Relaxed structures: In0.25Ga0.75As0.6875Sb0.3125/AlAs0.5Sb0.5 on InP(001)

Each layer is strained to the substrate's lattice, and an alloy is one quasirandom cell.

A superlattice of the two layers (Al24As32Ga19In5Sb16), relaxed in r2SCAN:
96
Lattice="8.3226 0 0 0 8.3226 0 0 0 35.5528" pbc="T T T"
Ga 4.258 4.069 0.702
Ga 8.222 4.151 0.681
In 8.282 0.007 0.781
Ga 4.2 0.07 0.812
As 2.176 0.024 2.227
Sb 2.086 4.142 2.172
As 6.23 4.142 2.202
As 6.142 0.016 2.321
Ga 2.125 6.335 3.639
Ga 2.11 1.992 3.693
Ga 6.204 2.095 3.68
Ga 6.19 6.227 3.651
As 0.006 2.043 4.987
As 0.022 6.272 4.952
As 4.143 2.064 5.142
As 4.125 6.255 5.111
In 0.127 4.16 6.514
Ga 4.068 4.172 6.487
In 0.02 8.315 6.615
Ga 4.148 8.305 6.578
Sb 6.142 4.228 8.043
As 6.129 8.259 8.04
As 2.204 0.014 8.144
As 2.223 4.139 8.119
Ga 2.151 6.225 9.501
Ga 2.237 2.09 9.598
Ga 6.177 6.351 9.55
In 6.106 1.981 9.659
Sb 0.001 6.208 11.032
Sb 0.103 2.128 11.137
Sb 4.156 6.275 11.199
As 4.07 2.042 11.298
Ga 4.225 4.09 12.684
Ga 8.224 4.19 12.714
Ga 4.106 0.061 12.805
In 0.051 8.299 12.851
As 6.135 0.015 14.233
Sb 2.077 4.178 14.215
As 6.216 4.15 14.18
As 2.186 0.003 14.372
Ga 6.212 2.072 15.618
Ga 6.2 6.257 15.61
Ga 2.099 2.038 15.753
Ga 2.114 6.301 15.773
As 8.276 2.056 17.041
As 4.2 2.079 17.114
As 4.208 6.254 17.128
As 8.273 6.272 17.053
Al 8.223 4.146 18.385
Al 4.191 0.008 18.521
Al 8.284 0.02 18.472
Al 4.266 4.164 18.468
As 2.056 0.023 19.864
As 6.259 0.016 19.911
As 6.274 4.146 19.907
Sb 2.055 4.155 19.923
Al 6.256 2.073 21.329
Al 6.323 6.248 21.265
Al 2.069 1.961 21.419
Al 1.976 6.377 21.359
As 4.194 2.03 22.763
As 8.292 2.045 22.775
Sb 4.182 6.271 22.829
As 8.279 6.287 22.783
Al 8.313 4.16 24.117
Al 8.22 0.012 24.23
Al 4.16 4.017 24.233
Al 4.278 0.125 24.347
Sb 2.049 0.041 25.797
As 6.29 0.054 25.783
Sb 2.036 4.111 25.795
Sb 6.276 4.129 25.8
Al 6.249 6.377 27.232
Al 6.354 1.966 27.358
Al 2.081 6.239 27.353
Al 1.944 2.073 27.479
Sb 4.187 2.035 28.907
As 8.27 2.031 28.931
Sb 4.205 6.293 28.912
Sb 8.285 6.271 28.916
Al 8.199 4.041 30.369
Al 8.319 0.101 30.49
Al 4.302 4.158 30.453
Al 4.15 0.009 30.605
As 6.276 0.032 31.924
Sb 2.068 4.131 31.876
As 6.273 4.119 31.926
As 2.033 0.044 31.968
Al 6.345 6.245 33.254
Al 6.238 2.065 33.373
Al 1.955 6.317 33.366
Al 2.085 2.021 33.483
As 4.203 2.037 34.837
As 8.281 2.141 34.779
As 8.269 6.181 34.783
Sb 4.191 6.266 34.799
